Relaxed point defects in Sc2GeN (P63/mmc)

Each is one defect in a periodic cell, named by the atoms that it adds and removes. Nearby atoms may have rearranged, and its site needn't be the most stable one. Unless it was free, the lattice is the bulk crystal's, which may come from another functional.

One interstitial Cu atom (CuGe18N18Sc36), relaxed in r2SCAN with the lattice free:
73
Lattice="4.88 8.4523 0 4.88 -8.4523 0 0 0 -13.5399" pbc="T T T"
N 3.233 0.009 -13.515
Sc 4.869 -4.684 -12.361
Sc 6.519 -1.882 -12.401
Sc 8.11 0.938 -12.361
Sc 3.228 3.801 -12.401
Sc 6.479 3.774 -12.361
Sc 4.831 6.562 -12.401
Sc 3.232 -1.882 -12.291
Sc 1.595 0.956 -12.291
Sc 4.871 0.955 -12.291
Ge 4.71 -6.478 -10.16
Ge 3.232 -3.919 -10.16
Ge 6.493 -3.722 -10.16
Ge 1.274 -1.152 -10.16
Ge 5.218 -1.106 -10.16
Ge 8.131 -0.948 -10.16
Cu 3.233 0.009 -10.16
Ge 6.635 1.973 -10.16
Ge 3.206 2.287 -10.16
Ge 4.834 4.699 -10.16
Sc 4.869 -4.684 -7.96
Sc 3.232 -1.882 -8.029
Sc 8.11 0.938 -7.96
Sc 1.595 0.956 -8.029
Sc 4.871 0.955 -8.029
Sc 6.479 3.774 -7.96
Sc 6.519 -1.882 -7.92
Sc 3.228 3.801 -7.92
Sc 4.831 6.562 -7.92
N 6.481 -5.626 -6.768
N 4.86 -2.812 -6.76
N 3.233 0.009 -6.805
N 6.488 0.014 -6.768
N 9.735 0.011 -6.76
N 4.863 2.829 -6.76
N 8.113 2.827 -6.752
N 6.489 5.64 -6.768
N 8.113 -2.808 -6.696
Sc 4.848 -6.579 -5.554
Sc 3.251 -3.749 -5.554
Sc 1.62 -0.901 -5.58
Sc 4.828 -0.932 -5.58
Sc 3.25 1.861 -5.58
Sc 6.479 1.904 -5.554
Sc 6.476 -3.731 -5.506
Sc 8.131 -0.929 -5.506
Sc 4.851 4.688 -5.506
Ge 5.02 -4.818 -3.39
Ge 3.028 -1.958 -3.39
Ge 6.428 -1.634 -3.39
Ge 5.039 0.815 -3.39
Ge 7.919 0.875 -3.39
Ge 1.631 1.171 -3.39
Ge 3.058 3.598 -3.39
Ge 6.519 3.971 -3.39
Ge 5.092 6.517 -3.39
Sc 6.476 -3.731 -1.275
Sc 8.131 -0.929 -1.275
Sc 4.851 4.688 -1.275
Sc 4.848 -6.579 -1.226
Sc 3.251 -3.749 -1.226
Sc 1.62 -0.901 -1.201
Sc 4.828 -0.932 -1.201
Sc 3.25 1.861 -1.201
Sc 6.479 1.904 -1.226
N 8.113 -2.808 -0.084
N 6.481 -5.626 -0.013
N 4.86 -2.812 -0.021
N 6.488 0.014 -0.013
N 9.735 0.011 -0.021
N 4.863 2.829 -0.021
N 8.113 2.827 -0.028
N 6.489 5.64 -0.013
